Relaxed structures from a DFT study of IrCl adsorbed on Al/Ir-terminated IrAl(110)

They can include metastable forms and reference structures, such as a clean host or a free molecule. Learned potentials proposed many of the starting structures, and made any amorphous part.

A slab (Al32ClIr33), relaxed in rev-vdW-DF2 with the first 32 atoms held:
66
Lattice="10.4141 0 0 -3.4714 9.8185 0 0 0 22.5" pbc="T T F"
Ir 0.868 1.227 6
Al 3.471 1.227 6
Ir 6.075 1.227 6
Al 8.678 1.227 6
Al 0 3.682 6
Ir 2.603 3.682 6
Al 5.207 3.682 6
Ir 7.81 3.682 6
Ir -0.868 6.136 6
Al 1.736 6.136 6
Ir 4.339 6.136 6
Al 6.943 6.136 6
Al -1.736 8.591 6
Ir 0.868 8.591 6
Al 3.471 8.591 6
Ir 6.075 8.591 6
Al 0 0 8.126
Ir 2.603 0 8.126
Al 5.207 0 8.126
Ir 7.81 0 8.126
Ir -0.868 2.455 8.126
Al 1.736 2.455 8.126
Ir 4.339 2.455 8.126
Al 6.943 2.455 8.126
Al -1.736 4.909 8.126
Ir 0.868 4.909 8.126
Al 3.471 4.909 8.126
Ir 6.075 4.909 8.126
Ir -2.603 7.364 8.126
Al 0 7.364 8.126
Ir 2.603 7.364 8.126
Al 5.207 7.364 8.126
Ir 0.905 1.201 10.211
Ir 6.083 1.238 10.194
Al 8.701 1.236 10.244
Al -0.002 3.656 10.245
Ir 2.603 3.681 10.198
Al 5.208 3.705 10.245
Ir 7.811 3.682 10.196
Ir -0.876 6.125 10.193
Al 6.919 6.126 10.244
Ir 4.302 6.161 10.211
Ir 0.868 8.591 10.21
Ir 6.075 8.591 10.198
Al 3.48 1.227 10.307
Al 1.726 6.136 10.307
Al -1.733 8.583 10.308
Al 3.469 8.598 10.307
Ir 7.902 0.065 12.263
Ir -0.843 2.434 12.268
Ir 4.372 2.56 12.263
Ir 0.834 4.8 12.263
Ir 6.049 4.925 12.268
Ir 7.719 7.295 12.262
Ir 2.549 7.4 12.338
Ir -0.813 9.78 12.34
Al 5.396 0.263 12.499
Al 1.768 2.384 12.509
Al 3.438 4.976 12.509
Al -0.188 7.099 12.493
Al 5.13 7.37 12.509
Al -3.394 9.809 12.509
Al 6.996 2.529 12.561
Al 8.626 4.833 12.562
Ir 0.867 8.589 13.993
Cl 0.865 8.591 16.2

A slab (Al32ClIr33), relaxed in rev-vdW-DF2 with the first 32 atoms held:
66
Lattice="10.4141 0 0 -3.4714 9.8185 0 0 0 22.5" pbc="T T F"
Ir 0.868 1.227 6
Al 3.471 1.227 6
Ir 6.075 1.227 6
Al 8.678 1.227 6
Al 0 3.682 6
Ir 2.603 3.682 6
Al 5.207 3.682 6
Ir 7.81 3.682 6
Ir -0.868 6.136 6
Al 1.736 6.136 6
Ir 4.339 6.136 6
Al 6.943 6.136 6
Al -1.736 8.591 6
Ir 0.868 8.591 6
Al 3.471 8.591 6
Ir 6.075 8.591 6
Al 0 0 8.126
Ir 2.603 0 8.126
Al 5.207 0 8.126
Ir 7.81 0 8.126
Ir -0.868 2.455 8.126
Al 1.736 2.455 8.126
Ir 4.339 2.455 8.126
Al 6.943 2.455 8.126
Al -1.736 4.909 8.126
Ir 0.868 4.909 8.126
Al 3.471 4.909 8.126
Ir 6.075 4.909 8.126
Ir -2.603 7.364 8.126
Al 0 7.364 8.126
Ir 2.603 7.364 8.126
Al 5.207 7.364 8.126
Ir 0.87 1.231 10.196
Ir 6.11 1.202 10.222
Al 0.007 3.705 10.243
Ir 2.605 3.681 10.196
Ir 7.809 3.687 10.195
Al 1.716 6.122 10.243
Ir 4.337 6.133 10.196
Ir -0.89 6.152 10.196
Ir 0.863 8.59 10.196
Ir 6.045 8.612 10.223
Al 3.484 1.234 10.252
Al 8.684 1.237 10.31
Al 5.205 3.668 10.252
Al 6.946 6.148 10.313
Al -1.745 8.585 10.313
Al 3.464 8.583 10.31
Ir 2.663 0.05 12.269
Ir 4.357 2.442 12.266
Ir -0.834 2.563 12.256
Ir 6.047 4.837 12.269
Ir 0.852 4.92 12.272
Ir 2.513 7.296 12.256
Ir 7.799 0.009 12.388
Ir 7.778 7.387 12.361
Al 0.144 0.204 12.467
Al 6.962 2.459 12.466
Al -1.752 4.978 12.517
Al 5.063 7.16 12.467
Al -0.071 7.357 12.517
Al 1.738 9.799 12.466
Al 1.78 2.512 12.555
Al 3.432 4.848 12.555
Ir 6.095 8.577 14.022
Cl 7.742 0.049 14.9

A slab (Al32ClIr33), relaxed in rev-vdW-DF2 with the first 32 atoms held:
66
Lattice="10.4141 0 0 -3.4714 9.8185 0 0 0 22.5" pbc="T T F"
Ir 0.868 1.227 6
Al 3.471 1.227 6
Ir 6.075 1.227 6
Al 8.678 1.227 6
Al 0 3.682 6
Ir 2.603 3.682 6
Al 5.207 3.682 6
Ir 7.81 3.682 6
Ir -0.868 6.136 6
Al 1.736 6.136 6
Ir 4.339 6.136 6
Al 6.943 6.136 6
Al -1.736 8.591 6
Ir 0.868 8.591 6
Al 3.471 8.591 6
Ir 6.075 8.591 6
Al 0 0 8.126
Ir 2.603 0 8.126
Al 5.207 0 8.126
Ir 7.81 0 8.126
Ir -0.868 2.455 8.126
Al 1.736 2.455 8.126
Ir 4.339 2.455 8.126
Al 6.943 2.455 8.126
Al -1.736 4.909 8.126
Ir 0.868 4.909 8.126
Al 3.471 4.909 8.126
Ir 6.075 4.909 8.126
Ir -2.603 7.364 8.126
Al 0 7.364 8.126
Ir 2.603 7.364 8.126
Al 5.207 7.364 8.126
Ir 0.881 1.2 10.208
Ir 6.042 1.244 10.238
Ir 2.633 3.679 10.208
Al 5.223 3.704 10.249
Ir 7.816 3.684 10.198
Ir -0.868 6.131 10.198
Ir 4.342 6.145 10.196
Al -1.751 8.569 10.249
Ir 0.841 8.616 10.238
Ir 6.068 8.586 10.196
Al 3.464 1.232 10.271
Al 8.677 1.231 10.253
Al 0.011 3.674 10.276
Al 1.732 6.136 10.253
Al 6.943 6.137 10.262
Al 3.461 8.598 10.284
Ir 7.843 0.027 12.267
Ir 9.536 2.445 12.271
Ir 4.275 2.495 12.35
Ir 0.873 4.922 12.271
Ir 6.074 4.914 12.265
Ir 2.588 7.324 12.267
Ir 7.806 7.364 12.265
Ir 2.544 0.046 12.35
Al 10.398 0 12.522
Al 6.956 2.474 12.493
Al -1.731 4.906 12.524
Al 3.466 4.924 12.522
Al -0.014 7.345 12.493
Al 5.193 7.373 12.516
Al 1.661 2.507 12.564
Al 1.876 9.719 12.646
Ir 3.862 0.951 14.254
Cl 4.246 0.679 16.416
